Relaxed structures: amorphous SiO2/HfO2 with an oxide layer of 50% C and 50% Ga

Each slab has the added oxide between SiO2 below and HfO2 above. Learned potentials melted, quenched and relaxed it. DFT then relaxed only its middle, for up to 12 steps.

A slab (C4Ga4Hf24O110Si24), relaxed in r2SCAN:
166
Lattice="10.5 0 0 0 10.5 0 0 0 30" pbc="T T F"
O 8.882 0.385 5.317
O 0.942 1.291 5.411
O 3.593 0.827 5.545
O 0.524 9.231 5.54
O 6.196 0.616 5.63
O 0.556 6.672 5.772
Si 10.387 0.167 5.897
O 7.774 2.646 6.111
O 2.601 3.229 6.053
Si 7.65 1.052 6.163
Si 2.325 1.642 6.154
O 9.667 4.363 6.269
O 2.803 8.039 6.277
Si 1.197 8.036 6.393
Si 4.857 0.524 6.528
O 7.023 5.058 6.533
O 5.389 7.23 6.46
Si 0.125 5.529 6.838
Si 8.195 3.984 6.89
O 4.294 5.002 6.864
Si 5.708 5.776 7.121
Si 4.173 8.086 7.137
O 4.696 9.592 7.229
Si 2.924 4.26 7.268
O 10.269 0.291 7.508
O 1.544 5.079 7.498
O 7.701 0.554 7.715
O 2.305 1.253 7.757
O 4.858 1.587 7.786
O 9.619 6.216 7.932
O 0.794 8.129 7.99
O 8.791 8.791 8.412
Si 8.999 10.402 8.418
O 8.339 3.732 8.486
O 3.883 7.493 8.631
Si 3.509 1.893 8.664
O 3.242 3.494 8.673
O 5.988 5.991 8.709
Si 9.894 7.629 8.668
O 9.093 1.035 9.629
Si 8.938 2.708 9.674
Si 4.882 6.762 9.671
O 10.442 3.287 9.972
O 3.63 1.222 10.113
O 10.233 7.419 10.234
O 3.865 5.908 10.604
O 5.742 7.708 10.654
O 2.74 8.926 10.789
C 1.857 9.671 10.873
O 8.115 3.001 11.027
O 0.958 10.407 10.979
O 5.076 3.146 11.079
Si 4.642 1.551 11.343
O 1.835 4.493 11.323
O 6.077 0.797 11.374
Si 0.324 3.953 11.396
Si 9.672 6.824 11.642
O 9.873 5.227 11.734
O 8.148 7.273 11.67
Si 2.982 5.455 11.88
Si 6.569 7.15 11.941
O 6.285 5.53 11.997
Ga 7.21 1.959 12.129
Si 5.397 4.217 12.252
O 0.279 2.864 12.601
O 3.843 1.269 12.707
O 2.374 6.639 12.795
O 3.981 4.656 12.873
O 10.442 7.506 12.901
O 6.212 7.988 13.244
O 6.27 3.256 13.284
Ga 10.143 1.533 13.522
O 8.323 1.344 13.583
Si 1.319 7.408 13.721
O 1.985 8.95 13.796
O 0.254 10.344 13.822
C 1.506 10.116 14.088
O 6.106 0.239 14.259
Ga 4.219 0.661 14.365
O 2.24 0.486 14.586
Si 7.382 0.976 14.945
O 2.013 3.748 15.03
Ga 6.288 3.874 15.08
O 7.701 5.089 15.071
Hf 6.503 8.667 15.088
C 1.088 3.102 15.193
O 1.204 6.936 15.242
O 8.203 7.278 15.164
O 0.124 2.426 15.333
C 7.386 6.317 15.334
O 4.583 8.873 15.55
O 4.684 4.39 15.592
O 6.184 6.618 15.681
O 7.233 2.374 15.761
O 8.008 10.234 15.763
O 4.421 1.553 15.874
Si 1.301 6.798 16.889
O 2.016 5.377 17.278
Hf 3.94 4.548 17.361
O 6.529 8.694 17.384
Hf 4.5 8.283 17.456
O 10.384 7.056 17.607
O 2.384 7.835 17.572
O 8.991 1.387 17.808
Hf 4.564 1.457 17.787
O 8.694 4.395 17.791
O 2.932 2.78 17.93
Hf 7.538 2.843 17.988
O 5.574 3.376 17.988
Hf 7.929 10.043 17.956
O 3.706 10.105 17.954
O 6.468 0.923 18.081
O 4.415 6.342 18.068
O 9.866 9.575 18.648
O 0.396 3.071 19.54
Hf 9.65 4.704 19.489
Hf 2.764 6.557 19.549
Hf 10.196 7.79 19.545
Hf 9.873 1.134 19.611
O 4.134 8.243 19.726
O 1.368 0.819 19.818
Hf 2.374 2.78 19.84
O 3.487 4.614 19.794
O 0.809 5.904 19.752
Hf 2.773 9.886 19.763
O 3.936 1.291 19.865
O 8.26 2.921 19.905
O 8.599 6.481 19.982
O 8.059 10.42 19.987
O 1.551 8.318 20.12
O 5.832 3.004 21.145
O 5.872 6.442 21.106
O 5.826 9.965 21.205
O 9.373 8.349 21.52
O 9.387 1.281 21.589
O 9.303 4.625 21.578
Hf 4.866 4.727 21.647
O 3.387 6.502 21.618
Hf 4.958 1.234 21.722
O 3.351 2.956 21.697
Hf 4.956 8.199 21.699
O 3.411 9.965 21.685
Hf 7.813 2.984 21.949
Hf 7.812 6.488 21.948
Hf 7.813 9.985 21.952
O 6.923 1.235 22.574
O 0.898 2.975 22.605
O 6.924 4.736 22.567
O 0.897 6.481 22.608
O 6.922 8.235 22.576
O 0.897 9.979 22.617
Hf 10.335 1.233 23.321
Hf 10.336 4.734 23.309
Hf 10.335 8.234 23.317
O 3.975 1.231 23.495
Hf 2.648 2.981 23.542
O 3.977 4.735 23.493
Hf 2.649 6.482 23.544
O 3.979 8.234 23.505
Hf 2.65 9.979 23.547
O 9.12 2.983 23.668
O 9.118 6.478 23.664
O 9.118 9.979 23.674
O 1.609 1.234 24.39
O 1.61 4.729 24.381
O 1.608 8.228 24.389

A slab (C4Ga4Hf24O110Si24), relaxed in r2SCAN:
166
Lattice="10.5 0 0 0 10.5 0 0 0 30" pbc="T T F"
O 8.595 2.858 5.476
O 10.207 0.818 5.74
O 0.786 3.398 5.652
O 5.875 2.416 5.797
O 2.65 5.409 5.814
O 3.262 2.797 5.95
O 3.583 8.041 6.024
O 1.741 9.798 6.016
Si 10.053 2.413 6.078
O 4.184 0.282 6.236
Si 7.246 3.088 6.377
Si 2.167 3.931 6.355
O 9.866 8.601 6.434
Si 4.482 1.883 6.481
O 5.073 6.066 6.588
Si 3.532 6.531 6.628
O 7.477 7.368 6.625
Si 3.209 9.513 6.611
Si 0.245 10.005 6.55
O 7.181 4.684 6.659
Si 6.567 6.095 7.162
Si 8.673 8.107 7.458
O 10.048 2.59 7.688
O 7.49 2.323 7.786
O 2.063 4.099 7.989
O 4.572 2.184 8.07
O 2.935 6.519 8.148
O 0.291 10.341 8.14
O 3.147 9.309 8.214
O 8.343 9.506 8.253
Si 8.811 2.454 8.708
O 8.938 7.068 8.727
O 6.499 6.269 8.783
Si 2.335 5.307 9.06
Si 9.527 10.202 9.15
Si 4.881 1.646 9.54
O 4.926 0.029 9.601
O 9.015 1.152 9.63
O 8.798 3.753 9.628
Si 3.708 9.467 9.701
O 0.966 5.698 9.849
Si 7.674 6.806 9.78
O 6.29 2.16 10.142
O 3.399 4.965 10.253
O 4.306 8.158 10.459
O 7.355 8.222 10.51
O 9.979 9.408 10.45
O 3.731 2.128 10.574
O 2.499 10.009 10.639
O 7.82 5.683 10.949
Si 8.56 4.239 11.14
Si 0.555 5.79 11.431
O 7.248 0.24 11.699
Si 6.773 1.796 11.655
O 9.986 4.622 11.814
O 10.498 7.253 11.777
Si 3.365 5.143 11.882
Si 10.15 8.813 11.937
Si 7.298 9.117 11.88
O 7.823 3.028 11.972
Si 4.52 7.943 12.072
Si 3.894 2.176 12.194
O 1.877 5.583 12.322
O 4.38 6.343 12.345
Si 2.39 10.024 12.262
O 5.442 1.853 12.599
O 3.639 3.72 12.616
O 5.95 8.538 12.595
O 8.703 8.886 12.681
O 0.854 9.654 12.664
O 2.888 1.007 12.782
O 3.375 8.844 12.818
O 9.446 1.324 13.944
C 10.324 2.061 14.127
O 0.716 2.785 14.299
O 6.81 0.447 15.072
O 3.818 2.193 15.45
C 2.949 1.544 15.865
C 6.221 0.344 16.055
O 8.115 5.946 16.222
O 2.589 6.048 16.237
O 2.098 0.875 16.285
O 8.636 3.171 16.478
O 0.632 5.043 16.478
C 1.364 6.084 16.67
O 5.64 0.241 17.073
Ga 6.576 5.733 17.072
Hf 9.254 4.806 17.326
O 0.87 7.095 17.264
O 5.211 4.489 17.388
Ga 3.902 5.881 17.547
O 5.387 7.116 17.48
Ga 8.787 1.902 17.717
O 9.909 0.571 17.884
O 7.605 5.194 18.708
O 7.228 1.977 18.906
O 2.688 6.088 18.915
O 9.519 3.062 19.031
O 1.947 9.14 19.111
O 10.289 5.494 19.229
O 7.148 9.246 19.184
O 1.572 2.144 19.321
O 4.649 2.117 19.265
O 4.625 9.28 19.276
Hf 0.683 0.221 19.356
Hf 5.891 3.802 19.437
Hf 0.871 7.382 19.427
O 9.979 8.901 19.356
Hf 5.836 7.66 19.467
Hf 5.909 0.405 19.597
O 5.163 5.677 19.668
Ga 0.632 3.724 19.813
Hf 3.187 2.162 20.722
Hf 8.674 5.581 20.679
O 7.461 7.243 20.668
Hf 8.549 9.082 20.689
Hf 8.515 2.183 20.757
O 2.18 4.077 20.778
Hf 3.448 5.693 20.783
Hf 3.229 9.184 20.766
O 7.353 3.863 20.888
O 2.151 0.382 20.98
O 7.375 0.458 21.005
O 9.91 0.51 20.994
O 2.138 7.369 21.01
O 4.666 0.422 21.223
O 4.64 3.806 21.181
O 9.93 7.238 21.186
O 4.683 7.552 21.198
O 9.923 3.844 21.293
O 3.513 2.144 22.865
O 8.763 2.149 22.859
O 3.509 5.647 22.863
O 8.758 5.649 22.86
O 3.511 9.147 22.866
O 8.761 9.141 22.863
O 0.788 2.142 23.061
O 6.04 2.144 23.052
O 0.786 5.644 23.066
O 6.036 5.644 23.053
O 0.788 9.137 23.064
O 6.038 9.144 23.054
Hf 4.922 0.394 23.347
Hf 10.175 0.391 23.346
Hf 4.922 3.893 23.344
Hf 10.174 3.893 23.347
Hf 4.922 7.394 23.343
Hf 10.172 7.391 23.353
Hf 7.51 2.144 24.442
Hf 7.506 5.643 24.444
Hf 7.507 9.142 24.445
Hf 2.26 2.141 24.451
Hf 2.26 5.641 24.452
Hf 2.26 9.14 24.453
O 3.553 0.396 24.823
O 8.801 0.396 24.813
O 3.553 3.893 24.817
O 8.801 3.896 24.815
O 3.556 7.394 24.82
O 8.801 7.392 24.824
O 1.111 0.389 24.876
O 6.361 0.394 24.871
O 1.111 3.892 24.877
O 6.359 3.893 24.87
O 1.113 7.391 24.884
O 6.36 7.394 24.868

A slab (C4Ga4Hf24O110Si24), relaxed in r2SCAN:
166
Lattice="10.5 0 0 0 10.5 0 0 0 30" pbc="T T F"
O 2.804 2.815 5.516
O 8.186 3.61 5.497
O 4.209 0.537 5.726
O 5.684 2.677 5.663
O 0.268 4.088 5.837
O 9.304 6.249 5.753
O 7.726 0.898 5.881
O 0.856 7.983 5.938
Si 4.201 2.12 6.088
Si 7.235 2.443 6.171
Si 9.264 4.665 6.17
O 3.549 8.567 6.246
O 8.827 8.846 6.18
O 6.186 9.282 6.159
Si 1.425 3.113 6.407
Si 9.853 7.605 6.489
Si 4.667 9.713 6.547
Si 7.643 9.903 6.572
O 0.707 1.694 6.801
Si 2.077 8.446 6.922
O 1.689 9.894 7.526
O 4.124 2.274 7.694
O 8.797 4.752 7.725
O 7.365 2.613 7.794
O 1.978 3.761 7.792
Si 0.971 0.713 8.084
O 10.065 7.369 8.116
O 4.688 10.034 8.136
O 2.145 7.383 8.154
O 7.71 10.076 8.183
Si 2.926 2.761 8.661
Si 7.881 3.848 8.711
O 10.11 0.345 8.847
O 1.993 1.491 9.091
Si 0.854 7.152 9.119
Si 8.66 10.389 9.406
O 6.622 4.434 9.546
Si 4.644 9.583 9.72
O 3.559 3.517 9.889
O 9.026 3.581 9.894
O 1.086 5.773 9.903
O 3.42 8.559 10.101
O 0.778 8.339 10.239
O 8.832 9 10.218
O 5.963 8.794 10.28
O 8.177 0.96 10.535
O 4.492 0.36 10.741
Si 6.388 4.785 11.136
O 6.142 6.358 11.203
Si 10.156 9.019 11.156
O 10.452 0.084 11.529
Si 3.609 3.51 11.492
Si 9.199 3.895 11.489
Si 1.35 5.601 11.505
Si 5.938 7.883 11.646
Si 3.02 8.287 11.68
O 5.138 3.976 11.808
Si 9.107 0.952 11.903
O 10.386 4.957 11.94
O 7.75 4.458 11.965
O 2.489 4.566 11.963
O 1.99 7.043 12.023
Si 3.665 0.538 12.149
O 3.144 2.081 12.087
O 2.582 9.786 12.205
O 9.466 2.481 12.266
O 4.471 7.961 12.366
O 9.719 8.268 12.517
O 7.05 8.327 12.719
O 8.405 0.059 13.071
Si 8.428 8.93 13.31
O 4.475 0.46 13.554
O 1.092 4.718 14.699
O 2.089 8.228 14.67
O 8.635 8.552 14.844
C 0.134 5.179 15.131
Ga 3.822 0.705 15.19
C 2.702 7.461 15.299
O 9.627 5.689 15.478
O 3.017 2.059 15.91
O 3.326 6.679 15.88
O 10.499 2.217 16.09
Ga 9.565 7.726 16.115
O 4.128 9.661 16.184
O 6.295 10.125 16.261
O 8.826 0.793 16.45
C 10.056 1.152 16.632
C 5.322 9.347 16.566
Ga 1.695 2.631 17.024
O 0.59 7.67 17.023
O 5.501 8.278 17.237
Ga 7.929 9.881 17.285
O 0.362 0.463 17.358
O 1.144 4.299 17.532
O 8.549 8.194 17.542
O 1.966 2.013 18.785
Hf 0.011 7.991 18.903
O 7.034 10.199 18.856
O 9.428 6.125 19.017
O 4.461 2.743 19.139
O 6.947 2.779 19.099
O 4.242 6.096 19.14
O 6.71 6.149 19.077
O 9.516 9.826 19.2
O 9.866 2.706 19.278
Hf 0.293 4.632 19.251
Hf 5.412 7.804 19.265
O 4.515 9.798 19.255
Hf 0.41 0.831 19.526
Hf 5.707 1.096 19.538
Hf 5.679 4.429 19.546
O 1.494 9.38 19.526
O 1.331 6.606 19.702
Hf 2.965 2.616 20.532
Hf 8.317 2.764 20.641
O 1.818 4.274 20.56
Hf 8.152 6.261 20.595
O 6.867 8.102 20.647
Hf 3.061 9.82 20.643
Hf 2.944 6.037 20.652
Hf 8.149 9.755 20.661
O 1.797 0.972 21.019
O 7.012 1.021 21.02
O 7.028 4.48 20.985
O 3.98 7.92 20.992
O 9.436 7.959 21.027
O 4.325 1.014 21.106
O 9.535 0.962 21.132
O 4.303 4.418 21.114
O 9.519 4.536 21.091
O 3.102 2.713 22.762
O 8.353 2.721 22.766
O 3.108 6.219 22.762
O 8.356 6.217 22.767
O 3.106 9.724 22.766
O 8.357 9.718 22.766
O 0.381 2.719 22.962
O 5.631 2.716 22.959
O 0.384 6.217 22.956
O 5.634 6.219 22.963
O 0.383 9.718 22.964
O 5.635 9.719 22.957
Hf 4.516 0.967 23.25
Hf 9.769 0.967 23.25
Hf 4.52 4.467 23.245
Hf 4.521 7.969 23.247
Hf 9.767 4.468 23.25
Hf 9.769 7.967 23.25
Hf 1.855 2.716 24.349
Hf 7.102 2.717 24.35
Hf 1.855 6.216 24.345
Hf 7.104 9.717 24.35
Hf 7.106 6.217 24.353
Hf 1.855 9.717 24.351
O 3.148 0.969 24.725
O 8.396 0.97 24.721
O 3.15 4.467 24.716
O 8.399 4.469 24.725
O 3.149 7.969 24.717
O 8.399 7.967 24.723
O 0.706 0.968 24.777
O 5.955 0.967 24.776
O 0.708 4.47 24.775
O 5.957 4.467 24.774
O 0.708 7.965 24.776
O 5.958 7.971 24.778

A slab (C4Ga4Hf24O110Si24), relaxed in r2SCAN:
166
Lattice="10.5 0 0 0 10.5 0 0 0 29" pbc="T T F"
O 7.322 1.73 5.018
O 6.641 9.567 5.098
O 9.236 10.458 5.127
O 0.609 8.67 5.243
O 7.77 4.581 5.336
O 7.495 7.1 5.284
O 1.306 0.767 5.486
O 10.034 6.24 5.549
Si 7.697 0.242 5.57
O 2.22 6.694 5.743
O 4.83 7.526 5.685
Si 6.352 8.117 5.83
Si 0.179 10.134 5.781
Si 7.357 3.101 5.924
Si 8.454 5.959 5.926
O 3.028 2.708 5.957
O 4.219 4.967 6.046
Si 0.727 7.261 6.043
Si 3.73 6.478 6.31
O 5.844 3.1 6.542
Si 1.938 1.7 6.658
Si 4.263 3.494 6.713
O 8.655 2.882 6.853
O 7.672 0.173 7.204
O 6.643 8.289 7.412
O 0.143 10.117 7.411
O 0.671 2.4 7.459
O 8.443 6.073 7.559
O 0.541 7.594 7.644
O 2.887 0.908 7.745
O 3.634 6.554 7.907
Si 9.725 2.888 8.04
Si 7.491 9.409 8.213
O 3.903 3.24 8.305
Si 0.024 8.908 8.492
O 10.012 4.357 8.675
O 8.923 8.865 8.774
Si 8.624 5.229 8.934
Si 2.628 0.074 9.141
O 9.389 1.956 9.332
O 3.934 9.647 9.318
O 7.409 4.2 9.391
Si 4.228 6.574 9.432
O 1.33 9.57 9.366
O 6.637 9.916 9.476
O 5.06 5.222 9.709
Si 3.62 2.755 9.822
O 5.347 7.668 9.838
O 8.673 6.285 10.147
Si 5.268 9.251 10.114
O 2.879 1.331 10.155
Si 6.055 4.125 10.32
O 5.176 2.753 10.402
O 2.606 3.798 10.463
O 2.994 6.732 10.478
Si 9.417 1.785 10.946
O 10.17 8.252 10.94
O 10.271 0.44 11.294
Ga 2.288 5.327 11.255
O 0.264 5.604 11.428
Si 9.588 6.798 11.357
O 7.9 1.663 11.479
O 5.439 9.741 11.627
O 10.188 3.039 11.711
Ga 6.992 0.129 11.9
O 6.396 4.462 11.89
Si 9.905 9.526 11.992
Si 0.206 4.315 12.526
O 8.37 9.571 12.464
O 9.004 6.879 12.823
O 1.795 4.547 12.919
O 0.498 9.174 13.14
O 5.837 1.303 13.178
Si 5.871 4.558 13.397
O 4.344 4.837 13.658
O 2.417 7.243 13.785
O 9.836 4.538 13.884
C 6.515 1.931 13.967
O 6.889 5.644 14.078
Si 1.35 8.368 14.224
O 6.435 3.177 14.263
Ga 2.852 5.513 14.457
Ga 9.26 6.372 14.546
O 7.476 1.224 14.621
O 9.616 1.844 14.658
O 0.289 7.473 15.146
O 1.894 9.757 15.061
C 8.508 1.864 15.233
C 6.814 6.079 15.378
O 1.645 4.388 15.535
O 7.804 6.879 15.624
Hf 10.428 3.547 15.796
O 5.942 5.685 16.119
C 2.684 10.058 16.072
O 8.303 2.451 16.33
O 9.793 5.325 16.289
O 3.066 6.222 16.328
O 2.789 0.766 16.451
O 3.297 9.087 16.616
Hf 1.053 6.231 16.726
O 9.771 0.175 17.389
O 0.003 3.115 17.762
O 0.286 7.62 17.936
O 5.271 0.181 18.101
O 4.686 3.79 18.115
Hf 3.869 5.655 18.161
O 5.185 7.19 18.164
Hf 3.628 1.546 18.442
Hf 9.084 1.691 18.445
O 1.754 5.338 18.474
Hf 4.072 8.959 18.547
Hf 9.384 9.062 18.492
O 7.778 8.018 18.698
O 7.218 2.251 18.996
O 2.854 10.42 19.102
O 2.889 7.447 19.223
O 2.449 2.775 19.359
O 8.293 0.031 19.456
O 7.333 5.221 19.468
Hf 0.795 3.68 19.65
Hf 6.038 3.77 19.654
Hf 6.491 6.979 19.695
Hf 6.378 0.373 19.759
Hf 1.019 7.115 19.805
O 10.057 2.16 20.133
O 4.96 1.884 20.162
O 4.818 5.473 20.157
O 10.43 5.473 20.245
O 10.353 8.742 20.195
O 5.368 8.999 20.168
O 0.992 0.202 21.867
O 6.241 0.202 21.857
O 0.991 3.7 21.864
O 6.239 3.704 21.857
O 0.993 7.205 21.863
O 6.241 7.201 21.855
O 3.714 0.205 22.05
O 3.71 3.702 22.049
O 8.966 0.202 22.057
O 8.965 3.704 22.057
O 3.715 7.203 22.057
O 8.963 7.206 22.052
Hf 4.83 1.954 22.336
Hf 10.082 1.954 22.349
Hf 4.827 5.452 22.339
Hf 10.078 5.456 22.342
Hf 4.83 8.954 22.337
Hf 10.082 8.953 22.348
Hf 2.248 0.202 23.448
Hf 7.494 0.201 23.443
Hf 2.244 3.701 23.447
Hf 7.491 3.702 23.443
Hf 2.244 7.202 23.448
Hf 7.491 7.202 23.442
O 0.949 1.954 23.825
O 6.198 1.955 23.81
O 0.946 5.457 23.815
O 6.194 5.453 23.814
O 0.952 8.952 23.823
O 6.198 8.954 23.811
O 3.393 1.953 23.866
O 8.639 1.952 23.87
O 3.388 5.449 23.867
O 8.636 5.455 23.866
O 3.394 8.956 23.866
O 8.64 8.95 23.87

A slab (C4Ga4Hf24O110Si24), relaxed in r2SCAN:
166
Lattice="10.5 0 0 0 10.5 0 0 0 30" pbc="T T F"
O 2.17 0.05 5.518
O 4.675 0.869 5.543
O 9.89 1.242 5.478
O 7.197 1.579 5.721
O 4.207 8.718 5.88
O 5.341 3.475 5.999
Si 3.661 10.243 6.148
Si 0.76 0.581 6.171
Si 5.706 1.906 6.263
O 4.379 6.017 6.257
O 2.787 3.875 6.36
Si 8.631 1.666 6.471
Si 4.265 4.461 6.712
Si 4.683 7.5 6.87
O 0.191 9.733 6.878
O 0.354 4.46 7.028
O 1.183 1.843 7.096
O 8.65 3.185 7.06
O 6.298 7.531 7.132
Si 1.56 3.396 7.307
O 8.454 5.859 7.435
O 8.646 0.603 7.713
Si 9.352 4.511 7.664
O 3.704 10.429 7.773
O 5.608 1.663 7.88
Si 7.62 7.162 8.019
O 8.622 8.437 8.016
Si 9.533 9.768 8.02
O 3.813 7.754 8.226
O 4.452 4.374 8.337
Si 4.726 0.668 8.803
O 2.054 3.38 8.853
O 9.582 4.357 9.26
O 6.899 6.482 9.295
O 5.696 9.97 9.442
Si 3.304 4.32 9.472
O 9.969 10.076 9.555
Si 3.224 7.458 9.686
O 2.921 5.858 9.857
O 3.982 1.316 10.048
O 1.811 8.192 10.035
O 10.449 6.477 10.578
Si 9.636 5.076 10.721
O 4.311 8.1 10.706
O 4.019 3.721 10.788
Si 5.618 9.058 10.803
Si 6.938 6.481 10.897
Si 9.721 10.345 11.149
Si 0.764 7.72 11.192
O 6.905 8.09 11.16
Si 4.473 2.234 11.295
O 8.194 5.578 11.329
O 8.166 0.222 11.562
O 6.079 2.029 11.608
O 0.13 1.039 11.736
O 10.311 4.062 11.738
O 5.634 5.858 11.652
O 10.285 8.901 11.742
O 5.613 10.064 12.058
Si 6.769 0.684 12.308
O 1.656 7.176 12.449
Ga 0.413 2.594 12.515
O 3.585 1.978 12.588
Si 4.989 6.008 13.117
O 3.433 5.223 13.304
O 4.215 7.427 13.399
Si 2.718 6.779 13.553
Ga 3.093 3.263 13.751
O 9.475 6.556 13.828
O 6.96 0.845 13.886
C 8.829 7.518 13.902
O 1.344 3.008 13.96
O 8.16 8.465 13.987
O 6.044 5.577 14.217
O 7.609 3.039 15.02
O 4.432 3.211 15.002
O 2.104 6.999 15.018
Ga 6.157 4.069 15.181
Si 7.428 1.457 15.33
O 5.507 9.159 15.514
O 2.359 9.556 15.582
O 8.855 0.746 15.706
O 10.471 8.395 15.894
C 5.175 8.156 16.042
Si 1.549 8.098 16.067
C 2.264 0.145 16.278
O 3.218 0.943 16.361
O 6.407 1.225 16.598
O 4.847 7.142 16.552
O 7.836 7.479 16.67
O 1.146 0.384 16.924
Hf 9.616 9.893 16.863
Hf 4.212 2.745 16.986
O 5.79 4.093 16.973
C 8.005 6.41 17.054
O 2.704 3.85 17.408
O 8.228 5.316 17.408
O 1.985 7.862 17.551
O 8.125 9.798 18.123
Hf 6.754 0.663 18.622
O 7.928 2.438 18.732
O 5.332 9.782 18.666
O 0.181 2.491 18.823
O 5.305 2.458 18.757
O 0.02 9.562 18.753
Hf 6.71 4.118 18.869
O 0.591 5.837 18.939
O 5.894 5.893 18.942
Hf 1.571 4.086 19.07
Hf 1.274 0.708 19.172
Ga 1.652 7.977 19.346
O 2.721 2.031 19.396
O 2.512 9.765 19.741
O 3.299 7.42 19.937
O 8.385 4.457 20.118
O 8.488 7.568 20.068
O 3.199 4.445 20.212
Hf 9.27 2.5 20.286
Hf 4.431 9.302 20.299
Hf 9.208 9.372 20.323
O 8.125 0.595 20.389
Hf 4.621 6.036 20.373
Hf 9.68 6 20.378
Hf 4.271 2.576 20.489
O 0.218 0.755 20.839
O 5.251 0.751 20.837
O 5.693 4.076 20.814
O 0.443 7.823 20.802
O 0.33 4.101 20.882
O 5.603 7.768 20.95
O 4.39 2.463 22.507
O 9.641 2.456 22.503
O 4.383 5.972 22.511
O 9.634 5.966 22.504
O 4.381 9.47 22.508
O 9.631 9.467 22.501
O 1.668 2.464 22.695
O 6.917 2.465 22.695
O 1.661 5.966 22.702
O 6.909 5.967 22.705
O 1.659 9.467 22.702
O 6.909 9.465 22.703
Hf 0.546 0.716 22.987
Hf 5.796 0.717 22.99
Hf 0.552 4.212 22.986
Hf 5.801 4.214 22.991
Hf 0.546 7.717 22.988
Hf 5.794 7.718 22.996
Hf 3.133 2.464 24.089
Hf 8.385 2.461 24.086
Hf 3.132 5.966 24.093
Hf 8.384 5.964 24.088
Hf 3.129 9.467 24.092
Hf 8.382 9.465 24.088
O 1.982 0.72 24.517
O 4.425 0.717 24.464
O 7.234 0.718 24.516
O 9.675 0.711 24.461
O 1.988 4.214 24.515
O 4.428 4.215 24.46
O 7.24 4.212 24.516
O 9.679 4.211 24.454
O 1.982 7.717 24.515
O 4.423 7.722 24.468
O 7.235 7.715 24.518
O 9.675 7.716 24.459
